Relaxed structures: amorphous Pb50Si50 oxide

A learned potential made each cell by melting and quenching, and DFT then relaxed it at 0 K.

A cell of the glass, with its volume free (O60Pb20Si20), relaxed in r2SCAN+rVV10:
100
Lattice="11.8439 0 0 0 11.8439 0 0 0 11.8439" pbc="T T T"
Si 0.185 0.425 0.074
Pb 0.812 8.683 0.134
Pb 6.359 11.627 0.082
O 1.548 1.285 0.21
O 11.519 6.537 0.166
O 7.513 8.814 0.223
O 3.79 2.401 0.936
O 5.94 3.781 1.037
O 10.395 9.434 0.991
O 8.687 2.276 1.088
O 3.853 6.467 1.186
O 3.407 11.668 1.329
Si 2.672 1.303 1.384
O 1.503 5.238 1.603
O 11.838 11.566 1.564
Pb 8.022 4.735 1.67
Si 0.042 5.981 1.654
O 4.525 9.373 1.795
O 9.226 11.643 1.872
Si 4.727 3.254 1.967
Si 10.54 10.677 2.021
Pb 5.98 7.764 2.079
O 10.747 5.058 2.318
Si 2.913 5.663 2.268
Si 8.983 1.32 2.429
O 0.207 7.388 2.494
Si 4.09 10.738 2.492
O 3.763 4.351 2.685
O 2.163 1.627 2.866
Pb 9.747 7.823 3.046
O 5.455 11.503 3.036
O 7.594 1.207 3.242
O 5.237 2.294 3.167
O 10.223 1.842 3.275
O 6.321 5.184 3.413
O 10.679 10.066 3.527
O 2.727 6.574 3.587
Si 6.066 1.007 3.73
O 3.08 10.6 3.781
O 8.635 4.216 3.893
Pb 10.8 3.786 4.16
O 5.639 7.939 4.386
Pb 1.173 8.227 4.431
Pb 1.509 0.404 4.519
Si 7.453 5.121 4.565
O 7.874 9.306 4.56
O 8.008 6.695 4.657
O 10.812 7.391 4.992
Pb 4.394 6.103 5.113
Si 7.109 8 5.105
O 5.9 0.978 5.321
Pb 9.328 10.772 5.405
Pb 4.421 10.145 5.659
Pb 4.825 2.858 5.945
O 6.947 4.702 6.03
O 3.371 8.041 6.028
O 2.94 1.478 6.175
Si 10.372 7.624 6.564
O 6.831 7.809 6.695
O 9.702 9.094 6.792
O 2.588 10.817 6.763
O 0.034 7.643 7.241
O 9.547 6.421 7.259
Si 2.852 0.435 7.446
Si 3.542 7.763 7.627
O 3.84 6.184 7.822
Pb 7.501 5.937 7.879
Pb 6.807 9.677 7.99
O 4.393 0.286 8.167
O 5.203 2.8 8.242
O 4.604 8.83 8.267
O 2.179 8.206 8.414
O 9.705 0.299 8.485
O 1.716 0.774 8.523
O 7.046 0.834 8.459
Pb 11.826 11.122 8.54
Si 0.733 7.521 8.697
Si 5.507 1.314 8.815
Pb 2.661 4.581 8.875
O 0.83 5.951 9.155
Si 8.432 0.672 9.36
O 7.353 8.154 9.525
O 11.809 8.37 9.831
Pb 3.396 9.904 9.942
Pb 10.49 5.805 10.186
O 8.58 2.06 10.261
O 5.441 1.397 10.448
O 8.098 11.347 10.472
Pb 5.888 3.761 10.582
O 5.586 9.847 10.616
O 3.906 5.184 10.697
Pb 9.4 9.438 10.74
O 0.188 11.089 10.823
O 2.995 7.793 10.908
Si 6.483 8.486 10.86
O 5.563 7.179 11.25
O 9.929 4.005 11.405
Si 3.999 6.656 11.391
Si 9.568 2.465 11.507
O 10.805 1.441 11.597

A cell of the glass, with its volume free (O60Pb20Si20), relaxed in r2SCAN+rVV10:
100
Lattice="11.7826 0 0 0 11.7826 0 0 0 11.7826" pbc="T T T"
O 8.677 1.684 0.351
O 6.486 4.337 0.532
Si 8.469 7.29 0.524
O 2.907 6.154 0.612
Pb 11.06 10.826 0.552
O 2.736 1.897 1.087
Si 7.985 4.544 1.112
Pb 10.552 2.518 1.242
Pb 4.145 4.134 1.376
O 4.491 8.257 1.411
O 8.674 8.667 1.372
O 8.196 6.107 1.632
Si 3.248 7.26 1.73
Pb 6.545 1.042 2.044
O 1.417 10.769 1.963
O 1.977 8.181 2.167
O 10.335 0.369 2.276
O 8.298 3.58 2.342
O 4.731 11.332 2.493
Si 1.194 9.432 2.811
Pb 2.8 0.639 2.886
O 11.43 8.901 2.901
Si 8.256 8.956 2.935
O 3.666 6.471 3.119
O 8.377 10.557 3.124
O 5.116 2.403 3.214
O 6.753 8.466 3.202
Si 9.352 0.038 3.528
Pb 6.047 6.135 3.491
Pb 4.688 9.367 3.47
O 8.316 1.24 3.886
O 9.22 8.13 3.967
O 11.278 6.361 4.11
Si 10.84 7.884 4.064
Pb 2.096 5.115 4.184
O 1.651 9.735 4.378
Pb 8.844 3.387 4.474
Si 5.214 3.041 4.697
O 10.25 11.401 4.797
O 4.199 4.317 4.858
O 6.69 3.706 5.061
O 6.049 6.823 5.548
O 11.354 8.563 5.504
Si 0.849 9.535 5.797
O 4.956 1.975 5.916
O 1.892 6.406 5.939
Pb 4.229 11.613 5.961
Si 10.625 11.648 6.361
O 10.875 1.468 6.528
O 0.311 10.892 6.478
O 0.395 3.801 6.645
Pb 11.321 5.926 6.605
Pb 7.704 7.789 6.7
Pb 5.485 5.179 6.86
O 1.916 8.896 6.851
O 8.438 5.675 6.997
O 6.213 11.53 7.151
Si 2.125 7.301 7.266
O 9.49 11.107 7.335
Pb 7.025 1.905 7.365
Si 11.194 2.794 7.411
O 2.835 0.408 7.507
O 9.737 3.517 7.665
O 3.657 7.101 7.793
O 4.964 9.378 7.767
Pb 2.94 2.494 8.172
Si 8.791 4.73 8.268
O 6.182 7.053 8.313
O 1.045 6.875 8.371
Si 6.041 10.484 8.367
Si 4.841 7.941 8.56
O 5.183 2.05 8.822
O 0.137 2.327 8.83
O 7.442 4.162 8.943
O 7.298 9.729 8.968
Pb 9.607 9.805 9.107
Pb 2.156 10.864 9.162
O 9.738 5.528 9.343
O 11.732 11.457 9.357
O 9.685 1.435 9.637
O 5.179 11.246 9.579
Si 11.298 1.16 9.831
Si 5.562 1.011 9.994
O 7.175 1.026 10.062
O 2.529 1.202 10.136
O 4.508 8.133 10.111
Pb 6.004 5.39 10.285
Pb 1.894 5.529 10.341
Si 8.643 0.863 10.764
Si 10.183 5.473 10.914
O 3.442 3.544 11
O 9.029 11.077 10.965
O 11.68 5 11.155
O 7.2 7.318 11.306
O 11.579 1.227 11.437
O 4.843 1.335 11.415
Si 3.271 1.954 11.352
O 9.859 6.969 11.522
Pb 5.85 9.207 11.525
O 9.131 4.45 11.695

A cell of the glass, with its volume free (O60Pb20Si20), relaxed in r2SCAN+rVV10:
100
Lattice="11.9041 0 0 0 11.9041 0 0 0 11.9041" pbc="T T T"
O 9.439 9.601 0.073
Pb 10.791 5.184 0.257
O 1.151 6.516 0.33
O 8.771 7.061 0.462
O 6.47 10.878 0.525
Pb 8.548 0.031 0.578
O 1.264 4.055 0.742
O 3.545 5.522 1.008
Si 1.704 2.51 1.134
O 7.596 2.083 1.213
O 8.346 4.666 1.153
O 4.078 8.784 1.2
Si 1.975 5.462 1.304
O 6.318 6.393 1.371
O 11.845 11.056 1.414
Si 7.893 6.201 1.541
O 3.194 2.5 1.746
O 10.147 2.918 1.712
Pb 5.079 4.026 1.714
Pb 10.976 9.054 1.743
Si 8.506 3.202 1.888
O 0.649 2.073 2.336
Pb 6.034 9.092 2.454
O 1.591 5.693 2.846
O 8.301 11.29 2.757
Pb 1.7 11.353 2.866
Si 11.05 2.297 2.958
O 8.502 6.616 2.991
O 10.477 0.825 3.291
O 8.155 3.298 3.445
Pb 6.438 1.291 3.553
O 0.406 9.835 3.881
O 4.546 9.794 3.921
Si 9.251 11.87 3.934
O 6.539 5.513 4.187
Pb 3.087 6.685 4.218
O 11.096 3.217 4.273
O 4.111 4.599 4.251
Si 7.731 6.606 4.467
Pb 1.769 3.248 4.595
O 7.098 8.056 4.726
O 9.928 10.67 4.8
O 8.323 0.913 4.879
O 1.507 0.96 4.945
Si 5.528 4.591 5.05
O 4.9 0.235 5.091
Si 11.386 10.008 5.188
O 6.118 3.091 5.289
Si 4.344 10.616 5.276
Pb 8.878 3.135 5.5
Pb 11.069 6.443 5.481
O 8.745 6.034 5.598
O 2.719 10.643 5.635
O 1.829 5.836 5.942
O 11.024 8.623 5.928
Pb 7.387 9.825 6.135
Si 1.63 11.783 6.133
O 0.201 10.99 6.293
O 5.378 5.392 6.46
O 4.984 9.951 6.64
Pb 4.813 1.769 6.777
O 2.419 3.433 6.964
Si 2.177 5.016 7.286
O 2.16 0.358 7.59
O 8.375 8.538 7.605
O 6.633 0.779 7.692
O 10.827 6.615 7.801
Si 5.03 5.441 8.04
O 3.408 5.634 8.166
Pb 8.189 6.435 8.231
O 0.886 4.932 8.285
Pb 10.425 8.984 8.305
Pb 3.487 10.202 8.345
O 5.444 3.944 8.602
O 5.824 6.577 8.82
Pb 1.73 2.266 8.898
Si 11.685 5.902 8.989
O 4.525 0.067 9.228
Si 6.111 0.479 9.164
O 0.636 7.102 9.714
O 6.93 11.13 9.873
Si 5.199 3.194 10.04
O 10.849 4.992 10.013
O 9.437 7.702 9.984
O 6.174 1.855 10.106
O 3.659 2.635 10.082
O 4.82 9.649 10.697
O 2.711 8.215 10.878
O 7.17 8.684 11.002
Si 6.363 10.104 11.018
Si 1.185 7.704 11.106
Pb 0.431 11.24 11.237
O 5.483 4.204 11.261
Pb 5.071 6.574 11.273
Si 8.755 8.32 11.291
O 0.268 8.884 11.648
Pb 3.95 0.84 11.711
Si 3.544 9.369 11.733
O 2.654 10.728 11.743
O 1.606 1.467 11.812

A cell of the glass, with its volume free (O60Pb20Si20), relaxed in r2SCAN+rVV10:
100
Lattice="11.6996 0 0 0 11.6996 0 0 0 11.6996" pbc="T T T"
O 11.125 7.498 0.076
O 6.687 10.968 0.316
O 11.213 2.179 0.395
Si 1.008 7.367 0.527
O 9.287 0.385 0.596
O 4.524 4.326 0.635
Si 9.852 10.583 0.955
O 1.439 8.904 1.053
O 7.67 4.299 1.185
Si 2.975 9.504 1.191
Pb 2.28 4.271 1.443
O 2.878 11.105 1.47
O 8.621 9.735 1.595
Si 7.102 10.325 1.737
O 0.938 6.362 1.8
O 11.057 10.837 2.001
O 6.116 9.091 2.14
O 1.883 1.714 2.191
Pb 10.417 5.7 2.373
Pb 11.434 1.613 2.528
Pb 5.698 5.063 2.47
O 3.533 8.796 2.539
Pb 7.938 2.007 2.599
Si 2.684 0.418 2.752
O 7.113 11.487 2.874
O 3.449 5.122 3.024
O 4.172 0.901 3.19
Si 4.99 8.845 3.307
O 5.991 2.871 3.399
Pb 0.232 9.415 3.505
O 10.145 7.526 3.623
O 11.497 4.245 3.839
O 1.89 11.321 3.927
O 4.968 7.377 3.986
Si 4.908 1.951 4.199
Pb 2.656 6.613 4.376
O 5.023 10.052 4.366
O 7.67 8.412 4.635
O 3.762 2.968 4.732
Si 9.282 8.343 4.744
O 8.549 1.776 4.771
O 9.993 9.81 4.859
Pb 7.025 10.97 5.069
O 5.582 1.159 5.437
Si 0.067 4.246 5.428
Pb 6.363 6.742 5.645
O 1.71 4.304 5.68
Pb 10.414 0.839 5.753
O 8.731 5.029 5.775
Pb 3.372 10.964 5.791
Si 2.841 3.169 6.031
O 11.288 5.612 6.222
O 9.531 7.577 6.227
O 2.057 1.765 6.307
Pb 7.61 3.037 6.259
O 11.107 3.012 6.265
Si 9.732 5.991 6.568
O 3.773 6.479 6.597
O 5.447 8.531 6.819
O 2.752 8.965 6.761
Si 3.962 7.988 7.227
O 3.71 3.585 7.318
Pb 11.422 9.545 7.284
O 0.609 11.667 7.486
O 9.078 1.538 7.687
Si 1.638 1.16 7.799
Pb 7.447 9.036 7.991
O 9.58 10.674 8.082
O 9.549 5.89 8.203
O 3.056 0.617 8.44
Pb 5.055 1.835 8.359
Pb 2.781 5.34 8.516
Pb 10.797 3.213 8.604
Si 9.106 0.321 8.811
O 1.082 2.32 8.774
O 7.106 6.859 8.805
O 3.871 7.801 8.869
Si 8.533 6.398 9.39
O 11.556 8.563 9.356
O 7.672 0.096 9.585
O 4.581 5.327 9.836
Pb 2.252 9.084 9.792
O 6.261 9.592 9.79
O 10.211 0.921 9.899
O 9.132 7.761 10.081
O 5.118 0.32 10.209
O 3.94 2.833 10.177
Si 6.405 11.082 10.421
O 8.501 5.226 10.499
O 6.428 3.598 10.594
Pb 5.363 7.505 10.638
Si 10.529 8.436 10.572
Pb 2.952 0.889 10.776
Si 4.857 4.038 10.773
O 1.977 7.044 10.995
O 8.8 2.703 11.081
O 10.248 9.891 11.247
Si 7.832 3.988 11.334
Si 9.92 1.576 11.371
O 3.805 9.263 11.552

A cell of the glass, with its volume free (O60Pb20Si20), relaxed in r2SCAN+rVV10:
100
Lattice="11.8215 0 0 0 11.8215 0 0 0 11.8215" pbc="T T T"
O 6.435 0.384 0.076
O 2.194 6.687 0.239
O 9.896 6.116 0.254
O 7.534 8.173 0.307
Pb 2.877 4.256 0.543
Pb 5.022 7.086 0.549
O 2.007 9.641 0.509
O 11.371 8.387 0.88
Si 9.898 0.928 1.292
O 10.432 2.471 1.348
Pb 4.869 10.984 1.401
O 11.091 11.665 1.475
Pb 6.485 2.681 1.559
O 1.136 3.416 1.832
Si 7.352 8.665 1.881
O 5.746 8.897 2.027
O 8.171 10.079 1.952
Pb 1.471 8.095 2.067
O 3.784 5.673 2.205
O 4.266 3.111 2.386
Pb 8.491 5.441 2.368
Si 11.537 3.009 2.479
O 8.879 0.716 2.565
O 7.908 7.553 2.87
O 6.23 4.739 3.022
Si 7.934 11.277 3.027
O 6.4 11.742 3.008
Si 4.621 4.597 3.119
O 10.897 4.348 3.188
O 1.418 10.52 3.225
O 11.764 1.845 3.567
O 3.672 0.168 3.688
Pb 2.463 2.495 3.766
Pb 11.296 11.46 3.912
Si 2.54 10.986 4.269
O 8.435 10.798 4.48
O 3.978 4.483 4.611
O 9.151 5.616 4.602
Si 10.674 5.088 4.65
O 11.723 6.299 4.908
O 3.213 9.619 4.855
Pb 5.519 0.778 5.031
Pb 2.256 6.814 5.278
Pb 7.027 6.922 5.355
O 1.792 11.786 5.537
O 10.886 3.969 5.818
O 10.395 9.575 5.814
Si 8.849 10.024 5.902
O 5.475 10.543 5.894
O 3.562 1.875 6.048
O 4.767 7.886 6.048
Si 4.292 9.441 6.067
O 7.838 8.815 6.273
Pb 9.198 1.569 6.364
O 0.999 2.324 6.383
Si 2.179 1.225 6.587
Pb 4.727 3.831 6.749
Pb 10.919 7.538 6.772
O 1.247 8.014 6.832
O 8.534 11.188 7.035
Si 11.674 3.276 7.062
O 3.031 5.595 7.2
O 7.338 2.227 7.269
O 3.644 9.627 7.55
O 6.574 6.367 7.659
O 10.6 2.449 7.913
O 0.644 4.448 7.899
O 2.221 0.595 8.044
Pb 1.499 10.044 8.049
Pb 6.608 10.359 7.99
Si 2.196 4.722 8.326
Pb 4.417 7.304 8.262
O 5.395 0.797 8.385
O 3.081 3.407 8.54
Si 6.67 1.774 8.654
Si 7.432 6.375 9.028
O 8.87 5.704 9.06
O 6.14 3.122 9.414
O 7.462 7.981 9.523
O 7.723 0.931 9.587
Pb 3.549 1.23 9.705
O 2.147 5.662 9.667
O 2.202 8.315 10.002
O 2.701 10.838 10.132
O 6.416 5.668 10.152
Pb 9.899 4.331 10.483
O 11.818 6.956 10.487
Si 1.611 6.891 10.571
O 7.906 10.361 10.596
Si 6.471 4.108 10.677
O 9.76 8.513 10.745
Si 8.159 8.77 10.755
Si 7.74 0.135 11.007
Si 2.928 9.499 10.97
O 4.427 9.051 11.317
O 7.892 3.738 11.353
Si 10.672 7.411 11.586
Pb 11.756 10.447 11.558
O 9.126 0.627 11.725
O 5.348 3.919 11.817

A cell of the glass, with its volume free (O60Pb20Si20), relaxed in r2SCAN+rVV10:
100
Lattice="11.7294 0 0 0 11.7294 0 0 0 11.7294" pbc="T T T"
O 5.209 6.486 0.105
Pb 6.917 4.748 0.232
Si 3.728 9.617 0.175
Si 1.13 2.446 0.375
Si 9.884 2.47 0.421
O 2.21 10.258 0.411
O 1.025 0.818 0.551
O 11.375 3.047 0.679
Pb 7.674 8.256 1.07
O 2.187 3.189 1.313
O 8.24 6.042 1.349
O 10.084 8.131 1.442
Si 1.256 11.164 1.397
Pb 10.592 5.855 1.459
O 4.466 9.29 1.577
O 11.593 10.322 1.559
O 8.917 2.5 1.705
O 8.835 10.346 1.823
O 2.02 7.103 1.909
O 4.826 2.059 2.062
Si 10.228 9.587 2.196
Pb 4.357 7.124 2.274
O 6.357 4.296 2.446
O 1.949 11.475 2.797
Si 5.796 2.881 3.03
Pb 5.744 11.247 2.967
Pb 2.794 1.969 3.244
Si 8.688 2.121 3.302
O 6.741 7.942 3.297
O 7.047 1.879 3.411
Si 1.49 6.957 3.428
O 11.634 6.668 3.508
O 9.43 0.793 3.744
Pb 7.817 5.584 3.768
O 10.425 9.416 3.816
O 9.063 3.474 4.099
O 2.291 5.687 4.151
O 1.939 8.269 4.332
O 4.965 3.255 4.402
O 4.404 0.306 4.562
O 6.908 10.237 4.691
Pb 0.871 10.365 4.728
Si 6.751 8.609 4.805
O 1.564 3.402 5.279
Pb 10.452 7.443 5.3
Pb 9.041 11.14 5.4
Si 2.14 4.91 5.578
O 2.13 0.898 5.709
O 6.31 5.157 5.67
O 7.985 7.965 5.679
O 5.435 8.125 5.704
Si 5.114 4.085 5.797
Si 3.537 0.037 5.875
O 11.404 1.693 6.089
O 3.689 4.79 6.128
O 3.016 10.273 6.128
Pb 9.883 3.295 6.248
Si 1.202 2.128 6.269
Pb 3.083 8.048 6.336
O 8.476 1.53 6.614
O 0.094 8.824 6.607
O 1.226 5.647 6.652
O 5.417 3.052 7.007
O 4.176 0.661 7.25
Pb 6.69 6.815 7.248
O 1.684 2.51 7.769
Si 5.077 1.822 7.984
Si 11.304 8.659 8.123
Si 7.997 1.468 8.158
O 9.823 9.443 8.247
O 6.44 1.031 8.339
O 10.84 7.065 8.34
O 8.091 3.004 8.764
Pb 1.047 4.613 8.825
Pb 5.254 9.805 8.89
O 10.764 3.212 8.969
O 8.815 0.455 9.082
O 9.075 5.309 9.242
Pb 2.403 0.935 9.268
O 4.251 2.235 9.305
O 4.989 7.511 9.279
O 0.551 9.137 9.296
Si 9.353 3.719 9.495
Pb 10.871 0.117 9.645
Si 8.884 9.307 9.598
O 7.346 9.702 9.556
Si 10.016 6.565 9.668
O 8.959 7.73 10.076
O 3.215 5.652 10.271
O 1.699 2.704 10.592
Si 4.214 6.903 10.564
O 9.649 10.187 10.738
O 11.066 6.203 10.826
O 4.576 10.518 10.889
O 9.165 3.522 11.123
O 3.295 8.176 11.175
Pb 3.815 3.686 11.317
Pb 0.76 8.197 11.433
O 9.962 0.992 11.56
Pb 8.036 11.503 11.663
